Relaxed structures: amorphous Al0.9Sn0.1O1.13N0.28 on GaN

The learned potential PET-MAD made the insulator by melting and quenching. DFT then relaxed each cell, the stacks only partly.

A periodic stack with two interfaces, and hydrogen caps where the channel is cut (Al52Ga120H18N138O72Sn6), relaxed in r2SCAN:
406
Lattice="9.5674 5.5237 0 -9.5674 5.5237 0 0 0 48.2289" pbc="T T T"
Ga -6.375 5.535 0.045
Ga 3.224 5.547 0.031
Ga -4.787 8.245 0.049
Ga 1.607 8.223 0.036
Ga -3.202 5.55 0.067
Ga -0.026 5.496 0.064
N 0.005 1.843 0.523
N -4.781 4.592 0.616
N 1.601 4.626 0.648
N 4.829 4.584 0.597
N -1.534 10.112 0.603
N 3.168 1.853 0.687
N -1.619 4.566 0.665
N -0.01 7.34 0.653
N 6.372 7.321 0.657
N -3.161 7.385 0.675
N 3.207 7.363 0.695
N 1.637 10.077 0.666
Ga 0 1.844 2.546
Ga 3.186 1.846 2.61
Ga -4.785 4.598 2.582
Ga -1.599 4.595 2.602
Ga 1.597 4.607 2.594
Ga 4.795 4.603 2.572
Ga -3.18 7.373 2.604
Ga -0.005 7.366 2.595
Ga 3.192 7.368 2.608
Ga 6.376 7.359 2.588
Ga -1.588 10.123 2.564
Ga 1.6 10.118 2.601
N 0 0 3.237
N -4.784 2.762 3.237
N -1.595 2.762 3.237
N 1.595 2.762 3.237
N 4.784 2.762 3.237
N -6.378 5.524 3.237
N -3.189 5.524 3.237
N 0 5.524 3.237
N 3.189 5.524 3.237
N 6.378 5.524 3.237
N -1.595 8.286 3.237
N 1.595 8.286 3.237
Ga 0 0 5.194
Ga -4.784 2.762 5.194
Ga -1.595 2.762 5.194
Ga 1.595 2.762 5.194
Ga 4.784 2.762 5.194
Ga -6.378 5.524 5.194
Ga -3.189 5.524 5.194
Ga 0 5.524 5.194
Ga 3.189 5.524 5.194
Ga 6.378 5.524 5.194
Ga -1.595 8.286 5.194
Ga 1.595 8.286 5.194
N -3.189 1.841 5.835
N 0 1.841 5.835
N 3.189 1.841 5.835
N -7.973 4.603 5.835
N -4.784 4.603 5.835
N -1.595 4.603 5.835
N 1.595 4.603 5.835
N 4.784 4.603 5.835
N 7.973 4.603 5.835
N -3.189 7.365 5.835
N 0 7.365 5.835
N 3.189 7.365 5.835
Ga -3.189 1.841 7.792
Ga 0 1.841 7.792
Ga 3.189 1.841 7.792
Ga -7.973 4.603 7.792
Ga -4.784 4.603 7.792
Ga -1.595 4.603 7.792
Ga 1.595 4.603 7.792
Ga 4.784 4.603 7.792
Ga 7.973 4.603 7.792
Ga -3.189 7.365 7.792
Ga 0 7.365 7.792
Ga 3.189 7.365 7.792
N 0 0 8.432
N -4.784 2.762 8.432
N -1.595 2.762 8.432
N 1.595 2.762 8.432
N 4.784 2.762 8.432
N -6.378 5.524 8.432
N -3.189 5.524 8.432
N 0 5.524 8.432
N 3.189 5.524 8.432
N 6.378 5.524 8.432
N -1.595 8.286 8.432
N 1.595 8.286 8.432
Ga 0 0 10.389
Ga -4.784 2.762 10.389
Ga -1.595 2.762 10.389
Ga 1.595 2.762 10.389
Ga 4.784 2.762 10.389
Ga -6.378 5.524 10.389
Ga -3.189 5.524 10.389
Ga 0 5.524 10.389
Ga 3.189 5.524 10.389
Ga 6.378 5.524 10.389
Ga -1.595 8.286 10.389
Ga 1.595 8.286 10.389
N -3.189 1.841 11.029
N 0 1.841 11.029
N 3.189 1.841 11.029
N -7.973 4.603 11.029
N -4.784 4.603 11.029
N -1.595 4.603 11.029
N 1.595 4.603 11.029
N 4.784 4.603 11.029
N 7.973 4.603 11.029
N -3.189 7.365 11.029
N 0 7.365 11.029
N 3.189 7.365 11.029
H -3.189 1.841 12.049
H 0 1.841 12.049
H 3.189 1.841 12.049
H -7.973 4.603 12.049
H -1.595 4.603 12.049
H 4.784 4.603 12.049
H -3.189 7.365 12.049
H 0 7.365 12.049
H 3.189 7.365 12.049
H -3.189 1.841 16.009
H 0 1.841 16.009
H 3.189 1.841 16.009
H -7.973 4.603 16.009
H -1.595 4.603 16.009
H 4.784 4.603 16.009
H -3.189 7.365 16.009
H 0 7.365 16.009
H 3.189 7.365 16.009
N -3.189 1.841 17.029
N 0 1.841 17.029
N 3.189 1.841 17.029
N -7.973 4.603 17.029
N -4.784 4.603 17.029
N -1.595 4.603 17.029
N 1.595 4.603 17.029
N 4.784 4.603 17.029
N 7.973 4.603 17.029
N -3.189 7.365 17.029
N 0 7.365 17.029
N 3.189 7.365 17.029
Ga 0 0 17.669
Ga -4.784 2.762 17.669
Ga -1.595 2.762 17.669
Ga 1.595 2.762 17.669
Ga 4.784 2.762 17.669
Ga -6.378 5.524 17.669
Ga -3.189 5.524 17.669
Ga 0 5.524 17.669
Ga 3.189 5.524 17.669
Ga 6.378 5.524 17.669
Ga -1.595 8.286 17.669
Ga 1.595 8.286 17.669
N 0 0 19.626
N -4.784 2.762 19.626
N -1.595 2.762 19.626
N 1.595 2.762 19.626
N 4.784 2.762 19.626
N -6.378 5.524 19.626
N -3.189 5.524 19.626
N 0 5.524 19.626
N 3.189 5.524 19.626
N 6.378 5.524 19.626
N -1.595 8.286 19.626
N 1.595 8.286 19.626
Ga -3.189 1.841 20.266
Ga 0 1.841 20.266
Ga 3.189 1.841 20.266
Ga -7.973 4.603 20.266
Ga -4.784 4.603 20.266
Ga -1.595 4.603 20.266
Ga 1.595 4.603 20.266
Ga 4.784 4.603 20.266
Ga 7.973 4.603 20.266
Ga -3.189 7.365 20.266
Ga 0 7.365 20.266
Ga 3.189 7.365 20.266
N -3.189 1.841 22.223
N 0 1.841 22.223
N 3.189 1.841 22.223
N -7.973 4.603 22.223
N -4.784 4.603 22.223
N -1.595 4.603 22.223
N 1.595 4.603 22.223
N 4.784 4.603 22.223
N 7.973 4.603 22.223
N -3.189 7.365 22.223
N 0 7.365 22.223
N 3.189 7.365 22.223
Ga 0 0 22.863
Ga -4.784 2.762 22.863
Ga -1.595 2.762 22.863
Ga 1.595 2.762 22.863
Ga 4.784 2.762 22.863
Ga -6.378 5.524 22.863
Ga -3.189 5.524 22.863
Ga 0 5.524 22.863
Ga 3.189 5.524 22.863
Ga 6.378 5.524 22.863
Ga -1.595 8.286 22.863
Ga 1.595 8.286 22.863
N 0 0 24.82
N -4.784 2.762 24.82
N -1.595 2.762 24.82
N 1.595 2.762 24.82
N 4.784 2.762 24.82
N -6.378 5.524 24.82
N -3.189 5.524 24.82
N 0 5.524 24.82
N 3.189 5.524 24.82
N 6.378 5.524 24.82
N -1.595 8.286 24.82
N 1.595 8.286 24.82
Ga 0.001 1.844 25.445
Ga -1.593 4.622 25.449
Ga 1.592 4.613 25.436
Ga -6.369 7.361 25.438
Ga 6.368 7.353 25.432
Ga -4.785 4.607 25.462
Ga 4.791 4.595 25.47
Ga 7.967 4.604 25.518
Ga -3.19 7.369 25.462
Ga -0.003 7.358 25.53
Ga 3.186 7.375 25.455
Ga 1.58 10.128 25.48
N 6.341 7.343 27.348
N -0.005 1.915 27.408
N -4.812 4.622 27.426
N 1.605 4.615 27.373
N 4.774 4.563 27.416
N -1.617 4.651 27.389
N -6.378 7.34 27.384
N -3.212 7.373 27.388
N 3.182 7.389 27.397
N 1.524 10.152 27.432
N 7.957 4.616 27.497
N -0.007 7.318 27.531
Ga -1.685 2.786 27.884
Ga 1.648 2.782 27.921
Ga 3.201 5.538 27.949
Ga -4.789 2.772 28
Ga -6.431 5.507 28.03
Ga -3.209 5.566 28.033
Ga -0.05 0.071 28.11
Ga -0.002 5.444 28.148
Ga -4.791 8.259 28.059
Ga 1.582 8.294 28.122
Ga 6.342 5.523 28.161
Ga -1.625 8.273 28.166
O -1.789 3.01 29.728
O 3.147 5.615 29.819
O -0.185 0.751 29.859
O -4.6 2.8 29.872
O 1.851 2.8 29.912
O 0.289 4.681 29.891
O -3.266 5.517 29.93
O -6.67 5.627 29.9
O 5.959 5.721 29.896
O -4.922 7.809 29.904
O -1.999 8.132 29.906
O 1.79 8.464 29.894
Al -0.116 2.794 30.309
Al -3.192 3.811 30.515
Al 4.594 6.568 30.536
Al 1.918 4.657 30.645
Al -6.429 7.231 30.66
Al -3.3 7.284 30.657
Al -7.187 4.178 30.872
Sn 9.03 5.775 31.805
N -0.17 2.337 32.061
O -8.359 4.868 32.097
O -5.949 4.296 32.166
N 4.1 6.935 32.209
N -3.094 3.583 32.306
O -3.646 7.518 32.301
N 2.17 4.31 32.395
O -6.881 7.057 32.385
Al -4.838 3.012 32.793
Al -1.849 2.332 32.974
Al 1.403 2.749 33.044
Al -6.942 5.431 33.125
N 7.493 6.01 33.054
N -1.275 6.255 33.413
Sn 3.333 5.577 33.469
Al -2.348 4.788 33.658
Al -2.738 7.352 33.755
O 1.203 8.457 34.139
O -3.674 5.735 34.438
O -4.815 3.098 34.543
O -1.744 3.285 34.46
Al 6.681 5.136 34.484
O 0.947 2.361 34.647
Sn 0.312 6.692 34.559
O -2.398 8.919 34.607
O 5.02 5.744 34.695
O -6.595 5.123 34.806
N 2.424 6.106 35.239
Al -4.858 4.742 35.318
Al -0.348 3.115 35.534
Al 1.894 9.292 35.488
O 0.017 4.829 35.703
Al 4.261 7.226 35.687
O 7.476 5.44 36.06
O -0.587 7.558 36.133
Al -1.221 9.297 36.135
O 0.562 9.971 36.439
O 3.134 8.491 36.483
Al 1.481 5.15 36.595
O -4.409 4.76 37.01
O 5.495 7.455 36.95
O -0.942 2.299 37.059
O 1.868 3.597 37.283
Al 7.063 6.649 37.349
O 4.938 3.483 37.505
O -1.787 8.849 37.76
O 0.934 6.14 37.922
Al -0.632 7.368 37.933
Al -5.455 3.391 37.988
Al 3.407 3.44 38.25
Al 1.015 10.028 38.19
Sn 0.671 2.179 38.401
Al 6.298 4.039 38.414
Al -3.354 5.038 38.399
O -6.748 4.605 38.518
O 0.675 8.415 38.727
O 2.722 1.898 38.759
N -1.852 6.128 38.925
N 6.452 5.822 38.954
O 3.585 7.458 39.034
N 0.269 0.351 39.101
Al 1.836 7.089 39.193
N -3.887 3.577 39.393
Al -6.369 5.982 39.548
O -4.545 6.074 39.598
Al 5.363 7.236 39.596
O 3.358 4.442 39.651
O 0.084 3.528 39.759
Al -0.433 5.285 39.951
Al -3.083 7.073 40.113
O -3.231 8.798 40.082
N 0.836 6.433 40.532
Al -4.147 4.646 40.94
Al 6.486 5.074 40.911
Al -9.145 5.563 40.945
O -7.269 5.918 41.029
Al 3.428 3.976 41.285
O 5.777 6.869 41.278
Al 0.26 3.323 41.587
N 8.216 4.956 41.626
O -3.057 6.031 41.569
O -0.862 4.703 41.698
O 1.131 9.491 42.01
O 3.685 2.337 42.056
O 1.788 4.155 42.05
O -5.332 4.259 42.065
N 0.341 1.606 42.214
N 4.926 4.661 42.208
O 3.091 7.289 42.229
Sn 1.327 6.225 42.421
Al 2.235 1.38 42.501
Al 4.693 6.47 42.617
Al 2.787 9.035 42.606
Al -0.497 9.131 42.633
Al -1.741 5.886 42.759
Al -1.116 0.699 43.042
N -0.522 7.321 43.19
Al 4.776 3.155 43.276
O -2.264 1.479 44.02
O -3.552 7.712 44.004
O -0.639 10.227 44.083
O -1.894 4.996 44.179
O -7.215 6.403 44.219
O 4.683 6.864 44.33
O 2.547 9.063 44.418
O 3.49 3.381 44.493
N 1.738 6.017 44.45
Sn 0.083 7.058 45.249
Al -7.685 4.981 45.28
Al 2.474 4.542 45.351
Al 6.206 7.181 45.376
Al 3.231 7.326 45.403
Al 3.171 1.916 45.579
Al -3.224 7.382 45.663
Al -1.31 10.127 45.699
Al -1.858 4.588 45.794
N -1.584 8.283 46.198
O 6.869 5.632 46.334
O -2.138 2.953 46.381
O 1.965 3.06 46.38
O -0.339 5.381 46.445
O 3.283 5.654 46.448
O 1.628 7.895 46.442
O 4.74 7.952 46.412
O 0.301 10.648 46.364
O -3.053 5.745 46.452
O -6.618 5.798 46.473
O -4.777 7.816 46.471
Ga -1.661 2.733 48.187
Ga 1.619 2.81 48.198
Ga -9.468 5.487 48.207
Ga 6.434 5.506 48.184
Ga -1.562 8.259 48.161
Ga 4.788 8.254 48.208

A periodic stack with two interfaces, and hydrogen caps where the channel is cut (Al52Ga120H18N138O72Sn6), relaxed in r2SCAN:
406
Lattice="9.5674 5.5237 0 -9.5674 5.5237 0 0 0 47.875" pbc="T T T"
Ga -1.593 2.714 0.047
Ga -4.799 2.792 0.015
Ga -6.432 5.548 -0.004
Ga -3.17 5.477 0.01
Ga -1.579 8.259 0.031
Ga -4.741 8.224 0.122
Ga 1.602 8.28 0.124
Ga -0.01 11.04 0.103
N 3.16 1.867 0.589
N -1.534 4.596 0.566
N 1.623 4.608 0.581
N 4.81 4.572 0.646
N -4.795 4.654 0.648
N 0.006 7.331 0.642
N -1.629 10.095 0.637
N 0.013 1.849 0.675
N -3.142 7.304 0.677
N 3.182 7.34 0.692
N 6.358 7.367 0.687
N 1.576 10.118 0.711
Ga 1.598 4.6 2.548
Ga 3.171 1.846 2.563
Ga 0.007 1.851 2.594
Ga -7.974 4.605 2.628
Ga -4.787 4.611 2.589
Ga -1.58 4.604 2.563
Ga 4.789 4.608 2.591
Ga 7.961 4.601 2.59
Ga -3.18 7.354 2.617
Ga 0.001 7.354 2.596
Ga 3.192 7.357 2.611
Ga 6.373 7.363 2.603
N 0 0 3.237
N -4.784 2.762 3.237
N -1.595 2.762 3.237
N 1.595 2.762 3.237
N 4.784 2.762 3.237
N -6.378 5.524 3.237
N -3.189 5.524 3.237
N 0 5.524 3.237
N 3.189 5.524 3.237
N 6.378 5.524 3.237
N -1.595 8.286 3.237
N 1.595 8.286 3.237
Ga 0 0 5.194
Ga -4.784 2.762 5.194
Ga -1.595 2.762 5.194
Ga 1.595 2.762 5.194
Ga 4.784 2.762 5.194
Ga -6.378 5.524 5.194
Ga -3.189 5.524 5.194
Ga 0 5.524 5.194
Ga 3.189 5.524 5.194
Ga 6.378 5.524 5.194
Ga -1.595 8.286 5.194
Ga 1.595 8.286 5.194
N -3.189 1.841 5.835
N 0 1.841 5.835
N 3.189 1.841 5.835
N -7.973 4.603 5.835
N -4.784 4.603 5.835
N -1.595 4.603 5.835
N 1.595 4.603 5.835
N 4.784 4.603 5.835
N 7.973 4.603 5.835
N -3.189 7.365 5.835
N 0 7.365 5.835
N 3.189 7.365 5.835
Ga -3.189 1.841 7.792
Ga 0 1.841 7.792
Ga 3.189 1.841 7.792
Ga -7.973 4.603 7.792
Ga -4.784 4.603 7.792
Ga -1.595 4.603 7.792
Ga 1.595 4.603 7.792
Ga 4.784 4.603 7.792
Ga 7.973 4.603 7.792
Ga -3.189 7.365 7.792
Ga 0 7.365 7.792
Ga 3.189 7.365 7.792
N 0 0 8.432
N -4.784 2.762 8.432
N -1.595 2.762 8.432
N 1.595 2.762 8.432
N 4.784 2.762 8.432
N -6.378 5.524 8.432
N -3.189 5.524 8.432
N 0 5.524 8.432
N 3.189 5.524 8.432
N 6.378 5.524 8.432
N -1.595 8.286 8.432
N 1.595 8.286 8.432
Ga 0 0 10.389
Ga -4.784 2.762 10.389
Ga -1.595 2.762 10.389
Ga 1.595 2.762 10.389
Ga 4.784 2.762 10.389
Ga -6.378 5.524 10.389
Ga -3.189 5.524 10.389
Ga 0 5.524 10.389
Ga 3.189 5.524 10.389
Ga 6.378 5.524 10.389
Ga -1.595 8.286 10.389
Ga 1.595 8.286 10.389
N -3.189 1.841 11.029
N 0 1.841 11.029
N 3.189 1.841 11.029
N -7.973 4.603 11.029
N -4.784 4.603 11.029
N -1.595 4.603 11.029
N 1.595 4.603 11.029
N 4.784 4.603 11.029
N 7.973 4.603 11.029
N -3.189 7.365 11.029
N 0 7.365 11.029
N 3.189 7.365 11.029
H -3.189 1.841 12.049
H 0 1.841 12.049
H 3.189 1.841 12.049
H -7.973 4.603 12.049
H -1.595 4.603 12.049
H 4.784 4.603 12.049
H -3.189 7.365 12.049
H 0 7.365 12.049
H 3.189 7.365 12.049
H -3.189 1.841 16.009
H 0 1.841 16.009
H 3.189 1.841 16.009
H -7.973 4.603 16.009
H -1.595 4.603 16.009
H 4.784 4.603 16.009
H -3.189 7.365 16.009
H 0 7.365 16.009
H 3.189 7.365 16.009
N -3.189 1.841 17.029
N 0 1.841 17.029
N 3.189 1.841 17.029
N -7.973 4.603 17.029
N -4.784 4.603 17.029
N -1.595 4.603 17.029
N 1.595 4.603 17.029
N 4.784 4.603 17.029
N 7.973 4.603 17.029
N -3.189 7.365 17.029
N 0 7.365 17.029
N 3.189 7.365 17.029
Ga 0 0 17.669
Ga -4.784 2.762 17.669
Ga -1.595 2.762 17.669
Ga 1.595 2.762 17.669
Ga 4.784 2.762 17.669
Ga -6.378 5.524 17.669
Ga -3.189 5.524 17.669
Ga 0 5.524 17.669
Ga 3.189 5.524 17.669
Ga 6.378 5.524 17.669
Ga -1.595 8.286 17.669
Ga 1.595 8.286 17.669
N 0 0 19.626
N -4.784 2.762 19.626
N -1.595 2.762 19.626
N 1.595 2.762 19.626
N 4.784 2.762 19.626
N -6.378 5.524 19.626
N -3.189 5.524 19.626
N 0 5.524 19.626
N 3.189 5.524 19.626
N 6.378 5.524 19.626
N -1.595 8.286 19.626
N 1.595 8.286 19.626
Ga -3.189 1.841 20.266
Ga 0 1.841 20.266
Ga 3.189 1.841 20.266
Ga -7.973 4.603 20.266
Ga -4.784 4.603 20.266
Ga -1.595 4.603 20.266
Ga 1.595 4.603 20.266
Ga 4.784 4.603 20.266
Ga 7.973 4.603 20.266
Ga -3.189 7.365 20.266
Ga 0 7.365 20.266
Ga 3.189 7.365 20.266
N -3.189 1.841 22.223
N 0 1.841 22.223
N 3.189 1.841 22.223
N -7.973 4.603 22.223
N -4.784 4.603 22.223
N -1.595 4.603 22.223
N 1.595 4.603 22.223
N 4.784 4.603 22.223
N 7.973 4.603 22.223
N -3.189 7.365 22.223
N 0 7.365 22.223
N 3.189 7.365 22.223
Ga 0 0 22.863
Ga -4.784 2.762 22.863
Ga -1.595 2.762 22.863
Ga 1.595 2.762 22.863
Ga 4.784 2.762 22.863
Ga -6.378 5.524 22.863
Ga -3.189 5.524 22.863
Ga 0 5.524 22.863
Ga 3.189 5.524 22.863
Ga 6.378 5.524 22.863
Ga -1.595 8.286 22.863
Ga 1.595 8.286 22.863
N 0 0 24.82
N -4.784 2.762 24.82
N -1.595 2.762 24.82
N 1.595 2.762 24.82
N 4.784 2.762 24.82
N -6.378 5.524 24.82
N -3.189 5.524 24.82
N 0 5.524 24.82
N 3.189 5.524 24.82
N 6.378 5.524 24.82
N -1.595 8.286 24.82
N 1.595 8.286 24.82
Ga 0.009 1.84 25.422
Ga 6.393 7.349 25.437
Ga 3.163 7.358 25.439
Ga 3.186 1.852 25.483
Ga -7.962 4.616 25.474
Ga -4.789 4.633 25.458
Ga -1.584 4.608 25.473
Ga 1.591 4.6 25.471
Ga 4.79 4.601 25.475
Ga 7.964 4.609 25.464
Ga -3.21 7.356 25.487
Ga 0.008 7.367 25.451
N -0.006 1.82 27.315
N 3.183 1.898 27.398
N -1.545 4.599 27.425
N 1.601 4.631 27.408
N 4.804 4.629 27.413
N 7.93 4.605 27.419
N -7.938 4.671 27.416
N 0.022 7.408 27.378
N 3.147 7.387 27.437
N 6.366 7.359 27.418
N -4.8 4.624 27.453
N -3.246 7.306 27.464
Ga 4.766 8.291 27.734
Ga -1.638 8.256 27.923
Ga -0.01 0.021 27.974
Ga -1.541 2.73 27.981
Ga 3.2 5.505 28.028
Ga 1.547 2.77 28.097
Ga 4.745 2.795 28.108
Ga -3.157 5.434 28.143
Ga 0.049 5.561 28.062
Ga 1.575 8.394 28.094
Ga 6.364 5.528 28.164
Ga -6.39 5.642 28.179
O -1.527 2.319 29.761
O -1.601 8.109 29.785
O -0.156 10.895 29.823
N 1.244 2.645 29.884
O 4.526 3.108 29.929
O 3.266 5.649 29.875
O 0.055 5.949 29.909
O 6.138 5.467 30.011
N -6.154 5.908 30.039
N 1.442 8.615 30.035
N -2.908 5.15 30.057
Al -1.579 6.458 30.534
Al -0.373 9.228 30.473
Al -0.022 1.565 30.73
Al -2.237 3.479 30.898
Al 4.674 4.644 30.886
Al -4.566 5.456 30.935
Sn 1.875 6.789 30.864
Sn 2.845 2.236 31.028
O -5.383 3.987 31.515
Sn -7.32 4.697 31.491
O -3.44 2.354 31.602
Al 6.771 6.21 31.588
O -0.866 3.701 31.895
O -1.143 0.963 32.054
N 1.449 1.03 32.132
O 3.412 3.931 32.074
O -0.558 9.021 32.099
O -4.388 6.536 32.243
O 3.51 6.812 32.176
O -1.529 6.347 32.265
O 5.631 5.149 32.407
O 1.316 5.658 32.395
Al 4.611 8.155 32.517
Al -0.34 5.089 32.721
O 1.953 8.984 32.999
Al 2.966 5.345 33.066
Al -3.03 6.767 33.316
Al 0.029 1.047 33.483
Al 0.271 9.019 33.6
O -2.897 8.414 33.735
O -4.533 3.014 34.114
O -0.123 10.556 34.337
O -0.097 4.984 34.405
Sn 5.701 4.336 34.469
O 3.713 5.268 34.624
O -2.616 5.866 34.728
O 0.047 7.773 34.834
N -0.321 1.984 35.039
O 6.881 5.689 35.117
Al -1.076 6.359 35.393
Al -0.5 3.677 35.493
Al 8.519 5.911 35.811
Sn -5.143 3.405 35.859
Al 3.889 5.301 36.427
N 4.915 3.668 36.461
Al 0.029 8.469 36.514
O -1.599 7.749 36.653
O -3.349 3.553 36.845
N -0.783 4.991 36.798
N -6.738 3.978 36.898
O 0.151 10.211 36.879
O -6.605 6.719 36.983
N 4.371 7.01 37.032
O 2.369 4.547 37.209
O 1.181 7.187 37.197
Al 3.335 2.91 37.289
Al -7.88 5.513 37.446
O 7.687 6.45 37.39
Al -3.205 8.166 37.381
Al -2.534 5.055 37.516
O -3.775 6.41 37.579
Al 6.189 7.393 37.587
Al 0.737 5.496 37.731
Al 2.764 7.842 37.708
O 0.575 1.446 38.435
Al -5.412 6.108 38.413
O -2.735 8.99 38.819
O 3.922 2.408 38.904
Al -1.152 1.329 38.972
O -2.751 2.248 39.237
O -2.156 4.782 39.189
O -7.169 5.374 39.217
O -4.849 4.589 39.258
O 2.674 7.758 39.449
O 0.454 5.866 39.452
Al 1.28 1.011 40.037
Al -3.421 3.776 40.102
Al -6.201 3.779 40.222
O 2.377 4.499 40.289
Al 2.014 6.274 40.356
Al -2.489 8.519 40.422
Al 3.761 3.202 40.498
Al -1.073 5.422 40.463
O -0.446 0.697 40.567
O 2.167 2.183 41.021
O -4.789 2.968 41.097
O -4.152 7.894 41.117
N -1.6 7.055 41.152
O -0.317 3.924 41.393
O 2.156 9.634 41.532
Al 1.399 3.71 41.603
O 4.436 4.52 41.56
O -2.631 4.67 41.553
O -2.479 1.876 41.937
Al -3.444 6.336 42.012
N -2.153 9.693 41.978
O -5.001 5.569 42.104
Al 8.141 5.929 42.112
N 2.299 6.649 42.078
Al -1.694 3.465 42.575
Al 5.662 3.571 42.579
Al 5.458 7.834 42.561
Al -1.395 8.065 42.689
Al 1.82 8.234 42.691
Al -6.482 5.135 42.758
Al 3.448 5.357 42.842
O 1.842 4.267 43.265
O -7.261 6.469 43.446
N -2.974 7.46 43.531
O 4.58 6.692 43.589
O 0.18 8.038 43.612
N -0.749 1.012 43.743
O -3.293 3.38 43.721
O 2.831 9.196 43.818
O 4.575 4.111 43.875
O -0.947 4.211 44.092
Al 0.754 4.287 44.728
Sn 1.041 1.129 44.852
Al -2.459 3.972 45.103
Al 7.863 6.414 45.303
Al -3 7.204 45.299
Al 0.166 7.507 45.331
Al 4.771 6.817 45.352
Al 4.969 4.299 45.507
Al 2.992 9.263 45.533
N 1.259 2.907 45.844
O 0.427 5.778 45.828
N 6.246 5.66 45.871
O -2.976 5.496 45.965
O 3.655 5.463 46.035
O -1.45 7.872 46.037
O -1.912 2.589 46.089
O -6.848 5.4 46.08
O 1.506 8.354 46.117
N 4.507 8.428 46.071
O 9.276 5.68 46.185
O -4.247 8.225 46.167
Ga 1.548 2.789 47.682
Ga 0.075 5.526 47.761
Ga 6.375 5.551 47.823
Ga 3.226 5.524 47.868
